Relaxed structures from a DFT study of these cases:
- solid Mo(C5H4tBu)2Cl2; molecular crystal
- gaseous Mo(C5H4tBu)2Cl2

They can include metastable forms, forms that only their symmetry keeps from distorting, and reference structures, such as a clean host or a free molecule. Many lattices were held, and may come from another functional.

The crystal (MoC18H26Cl2), relaxed in rev-vdW-DF2 with the lattice free:
{"group": "P2_1", "cell": {"a": 6.688, "b": 10.365, "c": 12.45, "beta": 90.24}, "sites": [["C", "2a", 0.0504, 0.4904, 0.9217], ["C", "2a", 0.1169, 0.6444, 0.1237], ["C", "2a", 0.1292, 0.5097, 0.5992], ["C", "2a", 0.1336, 0.3562, 0.4], ["C", "2a", 0.1945, 0.2767, 0.313], ["C", "2a", 0.2073, 0.7166, 0.2093], ["C", "2a", 0.256, 0.4804, 0.9766], ["C", "2a", 0.2603, 0.5522, 0.083], ["C", "2a", 0.2907, 0.4475, 0.4248], ["C", "2a", 0.3129, 0.5274, 0.5269], ["C", "2a", 0.317, 0.3385, 0.9907], ["C", "2a", 0.343, 0.6713, 0.5028], ["C", "2a", 0.3825, 0.3196, 0.2773], ["C", "2a", 0.4001, 0.6669, 0.2267], ["C", "2a", 0.4108, 0.547, 0.9034], ["C", "2a", 0.4323, 0.5653, 0.1506], ["C", "2a", 0.4429, 0.4242, 0.346], ["C", "2a", 0.4999, 0.4788, 0.5878], ["Cl", "2a", 0.1132, 0.1079, 0.6488], ["Cl", "2a", 0.1195, 0.8829, 0.8302], ["H", "2a", 0.0074, 0.0457, 0.4405], ["H", "2a", 0.0091, 0.8489, 0.5591], ["H", "2a", 0.0095, 0.5924, 0.9083], ["H", "2a", 0.0343, 0.1582, 0.9064], ["H", "2a", 0.0575, 0.443, 0.8426], ["H", "2a", 0.0669, 0.9435, 0.0305], ["H", "2a", 0.1044, 0.2018, 0.2755], ["H", "2a", 0.108, 0.4071, 0.6203], ["H", "2a", 0.1351, 0.7912, 0.2566], ["H", "2a", 0.1522, 0.5643, 0.6742], ["H", "2a", 0.2124, 0.288, 0.0444], ["H", "2a", 0.222, 0.7086, 0.4512], ["H", "2a", 0.3176, 0.2899, 0.9118], ["H", "2a", 0.345, 0.7262, 0.5786], ["H", "2a", 0.3655, 0.9849, 0.4627], ["H", "2a", 0.3679, 0.6484, 0.8896], ["H", "2a", 0.4132, 0.9734, 0.6588], ["H", "2a", 0.4153, 0.4973, 0.8251], ["H", "2a", 0.4293, 0.0098, 0.8551], ["H", "2a", 0.4378, 0.0443, 0.0612], ["H", "2a", 0.4691, 0.2804, 0.2113], ["H", "2a", 0.4695, 0.3306, 0.0241], ["H", "2a", 0.4747, 0.039, 0.3404], ["H", "2a", 0.4806, 0.3781, 0.6139], ["H", "2a", 0.488, 0.6874, 0.4632], ["H", "2a", 0.4922, 0.1967, 0.7125], ["Mo", "2a", 0.1685, 0.4969, 0.2564]]}

A free molecule (18 C, 2 Cl, 26 H and 1 Mo atoms), relaxed in rev-vdW-DF2:
47
pbc="F F F"
H 3.472 1.588 3.709
H 4.061 0.446 2.481
H 2.541 0.102 3.36
H 0.606 2.987 1.796
H 1.529 3.051 3.311
H 0.493 1.633 2.97
H 2.752 3.363 0.491
H 4.144 2.27 0.716
H 3.681 3.406 2.013
H -3.2 -3.344 -2.629
H -3.684 -2.883 -0.981
H -2.021 -3.465 -1.29
H -1.001 -0.438 -3.365
H -1.7 -1.943 -3.993
H -0.433 -2.019 -2.733
H -3.334 0.394 -2.803
H -4.406 -0.576 -1.759
H -4.034 -1.127 -3.414
H 2.301 -1.905 -1.342
H 0.968 0.125 -2.484
H -1.985 -0.141 2.602
H -1.3 2.02 1.165
H 2.895 -1.228 1.173
H 0.781 2.117 -0.651
H -2.366 -2.191 0.931
H -1.31 1.301 -1.452
Cl 0.449 -1.365 2.696
Cl 0.233 -3.046 0.018
C 3.153 0.897 2.913
C 1.169 2.374 2.52
C 3.289 2.742 1.226
C -2.848 -2.869 -1.699
C -1.311 -1.457 -3.084
C -3.615 -0.633 -2.523
C 2.361 1.675 1.851
C -2.399 -1.431 -2.001
C 2.101 -0.94 -0.889
C 1.37 0.11 -1.476
C -1.943 -0.084 1.519
C -1.548 1.039 0.769
C 2.406 -0.58 0.452
C 1.251 1.149 -0.488
C -2.135 -1.174 0.627
C -1.528 0.642 -0.614
C 1.922 0.755 0.719
C -1.926 -0.733 -0.733
Mo 0.095 -0.613 0.377

A free molecule (18 C, 2 Cl, 26 H and 1 Mo atoms), relaxed in rev-vdW-DF2:
47
pbc="F F F"
H -4.333 1.757 2.679
H -3.259 0.406 3.094
H -3.839 0.593 1.414
H -3.004 2.756 0.05
H -1.866 3.869 0.866
H -3.535 3.733 1.451
H -0.954 3.353 3.142
H -1.508 1.914 4.044
H -2.63 3.272 3.754
H 3.89 -3.082 -2.665
H 3.414 -1.484 -3.301
H 2.324 -2.881 -3.498
H 1.338 -3.18 0.126
H 2.722 -4.044 -0.619
H 1.169 -3.91 -1.476
H 3.017 -1.216 0.457
H 3.82 -0.494 -0.968
H 4.272 -2.116 -0.416
H 1.14 -1.27 1.764
H 2.095 0.974 0.53
H -1.684 -0.328 -3.263
H -0.181 1.847 -2.674
H -1.452 -0.793 2.33
H 0.076 2.77 0.354
H -0.392 -2.506 -2.476
H 2.106 0.937 -1.54
Cl -2.817 0.376 -0.946
Cl -1.484 -2.353 0.042
C -3.503 1.136 2.306
C -2.696 3.162 1.022
C -1.81 2.682 3.315
C 3.039 -2.398 -2.814
C 1.869 -3.376 -0.816
C 3.422 -1.429 -0.542
C -2.299 2.038 1.991
C 2.371 -2.074 -1.458
C 0.585 -0.377 1.491
C 1.071 0.802 0.838
C -0.695 -0.339 -2.82
C 0.066 0.813 -2.449
C -0.776 -0.088 1.857
C 0.005 1.771 0.778
C -0.005 -1.494 -2.398
C 1.263 0.318 -1.826
C -1.102 1.249 1.502
C 1.222 -1.127 -1.759
Mo -0.474 -0.167 -0.469
